Relaxed surfaces of ZrAlIr2 (P4/mmm)

Miller indices refer to the conventional cell with roughly a = 4.2 Å, c = 3.5 Å. A slab's termination, or an adsorbate's site, needn't be the most stable one. Unless it was free, the lattice is the bulk crystal's, which may come from another functional.

A (111) slab with CO added as an adsorbate (4 Al, 1 C, 8 Ir, 1 O and 4 Zr atoms), relaxed in RPBE with the first 8 atoms held:
18
Lattice="5.5682 0 0 2.3031 5.0696 0 0 0 21.9193" pbc="T T F"
Zr 5.213 3.358 6.141
Al 1.328 0.856 6.324
Ir 4.128 0.807 6.431
Ir 2.442 3.424 6.431
Ir 5.988 2.102 8.533
Ir 4.391 4.583 8.533
Zr 3.2 2.061 8.562
Al 7.109 4.579 8.569
Zr 0.975 0.579 10.831
Al 4.915 3.157 10.843
Ir 3.797 0.602 10.927
Ir 2.011 3.128 10.923
Ir 3.9 4.298 12.994
Al 2.772 1.764 13.052
Ir 5.435 1.781 13.236
Zr 6.691 4.308 13.278
C 5.625 1.895 15.089
O 5.725 1.93 16.253

A (111) slab with CO added as an adsorbate (4 Al, 1 C, 8 Ir, 1 O and 4 Zr atoms), relaxed in RPBE with the first 8 atoms held:
18
Lattice="5.5682 0 0 2.3031 5.0696 0 0 0 21.9193" pbc="T T F"
Zr 5.213 3.358 6.141
Al 1.328 0.856 6.324
Ir 4.128 0.807 6.431
Ir 2.442 3.424 6.431
Ir 5.988 2.102 8.533
Ir 4.391 4.583 8.533
Zr 3.2 2.061 8.562
Al 7.109 4.579 8.569
Zr 0.944 0.608 10.807
Al 4.929 3.175 10.836
Ir 3.735 0.574 10.925
Ir 2.068 3.162 10.926
Al 2.609 1.68 13.06
Ir 5.403 1.826 13.08
Ir 3.896 4.164 13.08
Zr 6.789 4.373 13.304
C 4.922 3.167 14.632
O 4.843 3.119 15.823

A (111) slab (4 Al, 8 Ir and 4 Zr atoms), relaxed in RPBE with the first 8 atoms held:
16
Lattice="5.5682 0 0 2.3031 5.0696 0 0 0 21.9193" pbc="T T F"
Zr 5.213 3.358 6.141
Al 1.328 0.856 6.324
Ir 4.128 0.807 6.431
Ir 2.442 3.424 6.431
Ir 5.988 2.102 8.533
Ir 4.391 4.583 8.533
Zr 3.2 2.061 8.562
Al 7.109 4.579 8.569
Al 5.006 3.224 10.848
Ir 3.834 0.635 10.88
Zr 1.053 0.679 10.861
Ir 2.163 3.229 10.88
Ir 5.704 1.946 12.985
Ir 4.129 4.391 12.986
Al 2.939 1.895 13.087
Zr 6.927 4.464 13.28
